Relaxed structures from a DFT study of Ta(NH2)Cl5 adsorbed on N-terminated ε-TaN(10-11)

They can include metastable forms and reference structures, such as a clean host or a free molecule. Learned potentials proposed many of the starting structures, and made any amorphous part.

A slab (Cl5H2N49Ta49), relaxed in rev-vdW-DF2 with the first 56 atoms held:
105
Lattice="10.7408 0 0 0 10.4199 0 0 0 27.5" pbc="T T F"
N 3.712 1.023 6
N 9.083 3.628 6
N 3.712 6.233 6
N 9.083 8.838 6
Ta 5.541 0 6.553
Ta 0.17 2.605 6.553
Ta 5.541 5.21 6.553
Ta 0.17 7.815 6.553
Ta 2.224 0 6.961
N 7.594 0.559 6.961
Ta 7.594 2.605 6.961
N 2.224 3.164 6.961
Ta 2.224 5.21 6.961
N 7.594 5.769 6.961
Ta 7.594 7.815 6.961
N 2.224 8.374 6.961
Ta 9.648 0 7.369
Ta 4.277 2.605 7.369
Ta 9.648 5.21 7.369
Ta 4.277 7.815 7.369
N 0.735 1.023 7.922
N 6.106 3.628 7.922
N 0.735 6.233 7.922
N 6.106 8.838 7.922
N 5.292 1.023 8.447
N 10.662 3.628 8.447
N 5.292 6.233 8.447
N 10.662 8.838 8.447
Ta 7.12 0 9
Ta 1.75 2.605 9
Ta 7.12 5.21 9
Ta 1.75 7.815 9
Ta 3.803 0 9.408
N 9.174 0.559 9.408
Ta 9.174 2.605 9.408
N 3.803 3.164 9.408
Ta 3.803 5.21 9.408
N 9.174 5.769 9.408
Ta 9.174 7.815 9.408
N 3.803 8.374 9.408
Ta 0.486 0 9.816
Ta 5.857 2.605 9.816
Ta 0.486 5.21 9.816
Ta 5.857 7.815 9.816
N 2.315 1.023 10.369
N 7.685 3.628 10.369
N 2.315 6.233 10.369
N 7.685 8.838 10.369
N 6.872 1.023 10.894
N 1.501 3.628 10.894
N 6.872 6.233 10.894
N 1.501 8.838 10.894
Ta 8.7 0 11.447
Ta 3.33 2.605 11.447
Ta 8.7 5.21 11.447
Ta 3.33 7.815 11.447
N 0.013 0.545 11.841
N 5.393 3.171 11.841
Ta 5.386 5.21 11.844
Ta 0.006 7.803 11.845
Ta 0.028 2.591 11.86
N 0.016 5.757 11.853
N 5.38 8.364 11.869
Ta 5.405 10.405 11.866
Ta 2.066 0.007 12.263
Ta 7.452 2.609 12.262
Ta 2.065 5.205 12.257
Ta 7.428 7.806 12.305
N 3.905 1.027 12.775
N 9.277 3.626 12.78
N 3.891 6.24 12.788
N 9.246 8.822 12.812
N 3.077 3.599 13.344
N 8.418 6.197 13.323
N 8.451 0.972 13.363
N 3.035 8.824 13.386
Ta 5.009 2.59 13.895
Ta 10.335 5.182 13.93
Ta 4.905 7.796 13.917
Ta 10.384 10.364 13.883
Ta 1.475 7.768 14.22
Ta 6.882 0.031 14.335
N 1.625 0.603 14.325
Ta 1.504 2.615 14.313
N 7.022 3.136 14.275
N 1.587 5.772 14.277
Ta 6.997 5.166 14.37
N 6.926 8.413 14.519
Ta 3.682 0.106 14.608
Ta 3.668 5.18 14.633
Ta 9.053 2.61 14.652
Ta 9.085 7.757 14.69
N 0.063 8.781 15.11
N 5.357 1.028 15.156
N 10.692 3.565 15.178
N 5.304 6.17 15.25
Cl 4.271 8.78 16.349
Ta 6.536 7.224 16.356
Cl 8.295 1.131 16.464
Cl 2.819 3.863 16.493
N 7.198 5.17 16.564
H 8.133 5.054 16.964
H 6.54 4.618 17.129
Cl 8.779 7.949 17.142
Cl 5.917 7.139 18.635

A slab (Cl5H2N49Ta49), relaxed in rev-vdW-DF2 with the first 56 atoms held:
105
Lattice="10.7408 0 0 0 10.4199 0 0 0 27.5" pbc="T T F"
N 3.712 1.023 6
N 9.083 3.628 6
N 3.712 6.233 6
N 9.083 8.838 6
Ta 5.541 0 6.553
Ta 0.17 2.605 6.553
Ta 5.541 5.21 6.553
Ta 0.17 7.815 6.553
Ta 2.224 0 6.961
N 7.594 0.559 6.961
Ta 7.594 2.605 6.961
N 2.224 3.164 6.961
Ta 2.224 5.21 6.961
N 7.594 5.769 6.961
Ta 7.594 7.815 6.961
N 2.224 8.374 6.961
Ta 9.648 0 7.369
Ta 4.277 2.605 7.369
Ta 9.648 5.21 7.369
Ta 4.277 7.815 7.369
N 0.735 1.023 7.922
N 6.106 3.628 7.922
N 0.735 6.233 7.922
N 6.106 8.838 7.922
N 5.292 1.023 8.447
N 10.662 3.628 8.447
N 5.292 6.233 8.447
N 10.662 8.838 8.447
Ta 7.12 0 9
Ta 1.75 2.605 9
Ta 7.12 5.21 9
Ta 1.75 7.815 9
Ta 3.803 0 9.408
N 9.174 0.559 9.408
Ta 9.174 2.605 9.408
N 3.803 3.164 9.408
Ta 3.803 5.21 9.408
N 9.174 5.769 9.408
Ta 9.174 7.815 9.408
N 3.803 8.374 9.408
Ta 0.486 0 9.816
Ta 5.857 2.605 9.816
Ta 0.486 5.21 9.816
Ta 5.857 7.815 9.816
N 2.315 1.023 10.369
N 7.685 3.628 10.369
N 2.315 6.233 10.369
N 7.685 8.838 10.369
N 6.872 1.023 10.894
N 1.501 3.628 10.894
N 6.872 6.233 10.894
N 1.501 8.838 10.894
Ta 8.7 0 11.447
Ta 3.33 2.605 11.447
Ta 8.7 5.21 11.447
Ta 3.33 7.815 11.447
Ta 0.024 7.801 11.85
N 5.377 8.363 11.848
Ta 5.388 10.404 11.84
N 0.017 0.553 11.862
Ta 0.018 2.595 11.853
N 5.372 3.158 11.858
Ta 5.388 5.197 11.853
N 0.015 5.759 11.854
Ta 2.081 0.003 12.271
Ta 7.423 2.605 12.267
Ta 2.065 5.198 12.274
Ta 7.437 7.814 12.26
N 3.912 1.024 12.795
N 9.26 3.628 12.792
N 3.893 6.227 12.791
N 9.28 8.835 12.794
N 8.424 1.003 13.334
N 8.414 6.22 13.317
N 3.051 8.821 13.349
N 3.036 3.581 13.436
Ta 10.359 0.022 13.937
Ta 4.984 2.551 13.918
Ta 10.33 5.236 13.921
Ta 4.969 7.802 13.922
Ta 6.889 10.37 14.236
N 1.623 0.602 14.279
Ta 1.435 2.6 14.293
N 6.984 3.199 14.319
Ta 6.884 5.221 14.254
N 1.608 5.792 14.321
Ta 1.499 7.802 14.258
N 7.007 8.369 14.316
Ta 9.069 2.653 14.595
Ta 3.668 5.295 14.636
Ta 9.103 7.848 14.595
Ta 3.724 10.39 14.685
N 5.423 0.905 15.109
N 5.399 6.186 15.137
N 10.67 3.63 15.153
N 0.015 8.788 15.158
Cl 4.314 3.494 16.312
H 2.229 9.95 16.847
N 3.198 10.303 16.808
H 3.805 9.529 17.127
Cl 1.377 2.158 17.247
Cl 5.601 0.965 18.348
Ta 3.361 1.485 18.316
Cl 3.497 3.429 19.569
Cl 2.513 0.151 19.941

A slab (Cl5H2N49Ta49), relaxed in rev-vdW-DF2 with the first 56 atoms held:
105
Lattice="10.7408 0 0 0 10.4199 0 0 0 27.5" pbc="T T F"
N 3.712 1.023 6
N 9.083 3.628 6
N 3.712 6.233 6
N 9.083 8.838 6
Ta 5.541 0 6.553
Ta 0.17 2.605 6.553
Ta 5.541 5.21 6.553
Ta 0.17 7.815 6.553
Ta 2.224 0 6.961
N 7.594 0.559 6.961
Ta 7.594 2.605 6.961
N 2.224 3.164 6.961
Ta 2.224 5.21 6.961
N 7.594 5.769 6.961
Ta 7.594 7.815 6.961
N 2.224 8.374 6.961
Ta 9.648 0 7.369
Ta 4.277 2.605 7.369
Ta 9.648 5.21 7.369
Ta 4.277 7.815 7.369
N 0.735 1.023 7.922
N 6.106 3.628 7.922
N 0.735 6.233 7.922
N 6.106 8.838 7.922
N 5.292 1.023 8.447
N 10.662 3.628 8.447
N 5.292 6.233 8.447
N 10.662 8.838 8.447
Ta 7.12 0 9
Ta 1.75 2.605 9
Ta 7.12 5.21 9
Ta 1.75 7.815 9
Ta 3.803 0 9.408
N 9.174 0.559 9.408
Ta 9.174 2.605 9.408
N 3.803 3.164 9.408
Ta 3.803 5.21 9.408
N 9.174 5.769 9.408
Ta 9.174 7.815 9.408
N 3.803 8.374 9.408
Ta 0.486 0 9.816
Ta 5.857 2.605 9.816
Ta 0.486 5.21 9.816
Ta 5.857 7.815 9.816
N 2.315 1.023 10.369
N 7.685 3.628 10.369
N 2.315 6.233 10.369
N 7.685 8.838 10.369
N 6.872 1.023 10.894
N 1.501 3.628 10.894
N 6.872 6.233 10.894
N 1.501 8.838 10.894
Ta 8.7 0 11.447
Ta 3.33 2.605 11.447
Ta 8.7 5.21 11.447
Ta 3.33 7.815 11.447
N 0.007 0.551 11.843
Ta 0.016 2.594 11.847
Ta 5.389 5.202 11.847
N 5.389 3.161 11.859
N 0.001 5.762 11.863
Ta 0.019 7.8 11.852
N 5.386 8.363 11.854
Ta 5.396 10.404 11.853
Ta 2.069 0 12.257
Ta 7.449 2.606 12.264
Ta 2.055 5.209 12.269
Ta 7.431 7.802 12.277
N 3.906 1.017 12.79
N 9.28 3.633 12.793
N 3.898 6.23 12.794
N 9.263 8.83 12.784
N 3.053 3.61 13.329
N 3.049 8.823 13.317
N 8.421 0.991 13.353
N 8.393 6.182 13.443
Ta 4.98 2.621 13.927
Ta 10.341 5.156 13.927
Ta 4.971 7.824 13.926
Ta 10.352 10.402 13.908
Ta 1.524 2.564 14.243
N 1.638 0.558 14.311
N 6.987 3.167 14.256
N 1.615 5.806 14.319
Ta 1.521 7.824 14.252
N 6.979 8.407 14.322
Ta 6.864 10.417 14.268
Ta 6.865 5.166 14.396
Ta 3.725 0.03 14.593
Ta 3.7 5.261 14.6
Ta 9.037 7.911 14.631
Ta 9.091 2.594 14.679
N 0.049 3.511 15.112
N 0.031 8.802 15.125
N 5.361 0.977 15.154
N 5.294 6.23 15.181
Cl 9.701 6.165 16.287
H 6.286 3.799 16.545
N 6.904 4.624 16.643
Cl 8.364 1.77 16.892
H 6.32 5.35 17.082
Ta 8.481 4.088 17.929
Cl 10.733 3.802 18.318
Cl 8.16 6.066 19.104
Cl 7.433 2.944 19.624

A slab (Cl5H2N49Ta49), relaxed in rev-vdW-DF2 with the first 56 atoms held:
105
Lattice="10.7408 0 0 0 10.4199 0 0 0 27.5" pbc="T T F"
N 3.712 1.023 6
N 9.083 3.628 6
N 3.712 6.233 6
N 9.083 8.838 6
Ta 5.541 0 6.553
Ta 0.17 2.605 6.553
Ta 5.541 5.21 6.553
Ta 0.17 7.815 6.553
Ta 2.224 0 6.961
N 7.594 0.559 6.961
Ta 7.594 2.605 6.961
N 2.224 3.164 6.961
Ta 2.224 5.21 6.961
N 7.594 5.769 6.961
Ta 7.594 7.815 6.961
N 2.224 8.374 6.961
Ta 9.648 0 7.369
Ta 4.277 2.605 7.369
Ta 9.648 5.21 7.369
Ta 4.277 7.815 7.369
N 0.735 1.023 7.922
N 6.106 3.628 7.922
N 0.735 6.233 7.922
N 6.106 8.838 7.922
N 5.292 1.023 8.447
N 10.662 3.628 8.447
N 5.292 6.233 8.447
N 10.662 8.838 8.447
Ta 7.12 0 9
Ta 1.75 2.605 9
Ta 7.12 5.21 9
Ta 1.75 7.815 9
Ta 3.803 0 9.408
N 9.174 0.559 9.408
Ta 9.174 2.605 9.408
N 3.803 3.164 9.408
Ta 3.803 5.21 9.408
N 9.174 5.769 9.408
Ta 9.174 7.815 9.408
N 3.803 8.374 9.408
Ta 0.486 0 9.816
Ta 5.857 2.605 9.816
Ta 0.486 5.21 9.816
Ta 5.857 7.815 9.816
N 2.315 1.023 10.369
N 7.685 3.628 10.369
N 2.315 6.233 10.369
N 7.685 8.838 10.369
N 6.872 1.023 10.894
N 1.501 3.628 10.894
N 6.872 6.233 10.894
N 1.501 8.838 10.894
Ta 8.7 0 11.447
Ta 3.33 2.605 11.447
Ta 8.7 5.21 11.447
Ta 3.33 7.815 11.447
Ta 0.019 2.597 11.847
N 5.377 8.366 11.843
Ta 5.386 10.409 11.847
N 0.019 0.556 11.859
N 5.371 3.157 11.863
Ta 5.389 5.195 11.852
N 0.015 5.758 11.854
Ta 0.026 7.799 11.853
Ta 2.079 0 12.264
Ta 7.425 2.604 12.269
Ta 2.061 5.197 12.277
Ta 7.439 7.815 12.257
N 3.909 1.03 12.793
N 9.269 3.625 12.795
N 3.893 6.225 12.784
N 9.277 8.832 12.79
N 8.423 1.005 13.328
N 8.419 6.218 13.317
N 3.022 3.578 13.442
N 3.051 8.804 13.355
Ta 10.351 0.015 13.926
Ta 4.97 2.552 13.926
Ta 10.341 5.219 13.926
Ta 4.983 7.796 13.907
Ta 6.893 10.38 14.243
N 1.616 0.561 14.254
N 6.984 3.201 14.319
Ta 6.891 5.218 14.253
N 1.609 5.802 14.322
Ta 1.494 7.812 14.27
N 7.009 8.374 14.31
Ta 1.495 2.56 14.397
Ta 9.07 2.655 14.6
Ta 3.666 5.306 14.631
Ta 9.095 7.845 14.593
Ta 3.719 10.412 14.68
N 5.419 0.906 15.112
N 5.401 6.198 15.125
N 10.665 3.624 15.181
N 10.73 8.793 15.155
Cl 4.322 3.561 16.282
H 0.895 1.181 16.527
N 1.52 1.998 16.639
Cl 2.986 9.531 16.87
H 0.941 2.721 17.088
Ta 3.091 1.422 17.914
Cl 5.345 1.161 18.303
Cl 2.778 3.394 19.104
Cl 2.029 0.267 19.595

A slab (Cl5H2N49Ta49), relaxed in rev-vdW-DF2 with the first 56 atoms held:
105
Lattice="10.7408 0 0 0 10.4199 0 0 0 27.5" pbc="T T F"
N 3.712 1.023 6
N 9.083 3.628 6
N 3.712 6.233 6
N 9.083 8.838 6
Ta 5.541 0 6.553
Ta 0.17 2.605 6.553
Ta 5.541 5.21 6.553
Ta 0.17 7.815 6.553
Ta 2.224 0 6.961
N 7.594 0.559 6.961
Ta 7.594 2.605 6.961
N 2.224 3.164 6.961
Ta 2.224 5.21 6.961
N 7.594 5.769 6.961
Ta 7.594 7.815 6.961
N 2.224 8.374 6.961
Ta 9.648 0 7.369
Ta 4.277 2.605 7.369
Ta 9.648 5.21 7.369
Ta 4.277 7.815 7.369
N 0.735 1.023 7.922
N 6.106 3.628 7.922
N 0.735 6.233 7.922
N 6.106 8.838 7.922
N 5.292 1.023 8.447
N 10.662 3.628 8.447
N 5.292 6.233 8.447
N 10.662 8.838 8.447
Ta 7.12 0 9
Ta 1.75 2.605 9
Ta 7.12 5.21 9
Ta 1.75 7.815 9
Ta 3.803 0 9.408
N 9.174 0.559 9.408
Ta 9.174 2.605 9.408
N 3.803 3.164 9.408
Ta 3.803 5.21 9.408
N 9.174 5.769 9.408
Ta 9.174 7.815 9.408
N 3.803 8.374 9.408
Ta 0.486 0 9.816
Ta 5.857 2.605 9.816
Ta 0.486 5.21 9.816
Ta 5.857 7.815 9.816
N 2.315 1.023 10.369
N 7.685 3.628 10.369
N 2.315 6.233 10.369
N 7.685 8.838 10.369
N 6.872 1.023 10.894
N 1.501 3.628 10.894
N 6.872 6.233 10.894
N 1.501 8.838 10.894
Ta 8.7 0 11.447
Ta 3.33 2.605 11.447
Ta 8.7 5.21 11.447
Ta 3.33 7.815 11.447
N 0.007 0.55 11.849
Ta 0.015 2.592 11.847
N 0.007 5.764 11.847
Ta 5.387 10.414 11.847
N 5.392 3.163 11.861
Ta 5.399 5.202 11.859
Ta 0.011 7.808 11.852
N 5.386 8.371 11.855
Ta 7.452 2.603 12.269
Ta 2.066 5.208 12.261
Ta 7.44 7.81 12.274
Ta 2.065 10.413 12.261
N 3.897 1.026 12.795
N 9.273 3.632 12.784
N 3.903 6.229 12.792
N 9.263 8.843 12.792
N 3.051 3.61 13.328
N 3.043 8.811 13.331
N 8.421 0.99 13.376
N 8.416 6.182 13.379
Ta 4.992 2.631 13.932
Ta 10.36 5.2 13.902
Ta 4.98 7.838 13.935
Ta 10.359 10.408 13.912
Ta 6.832 0.004 14.249
Ta 1.506 2.585 14.24
N 1.628 0.568 14.315
N 6.995 3.191 14.267
N 1.633 5.804 14.31
Ta 1.485 7.809 14.255
N 6.971 8.442 14.269
Ta 6.87 5.19 14.401
Ta 3.719 0.033 14.59
Ta 3.714 5.254 14.59
Ta 9.097 7.801 14.65
Ta 9.091 2.63 14.678
N 0.045 3.575 15.097
N 5.348 0.984 15.155
N 5.305 6.233 15.162
N 10.737 8.784 15.157
Cl 8.078 6.641 16.546
Cl 8.693 1.827 16.989
Cl 6.162 4.006 17.208
Cl 10.543 4.631 18.009
Ta 8.314 4.054 18.175
H 8.384 1.759 19.57
N 8.239 2.767 19.634
Cl 7.743 5.657 19.743
H 8.069 3.06 20.596
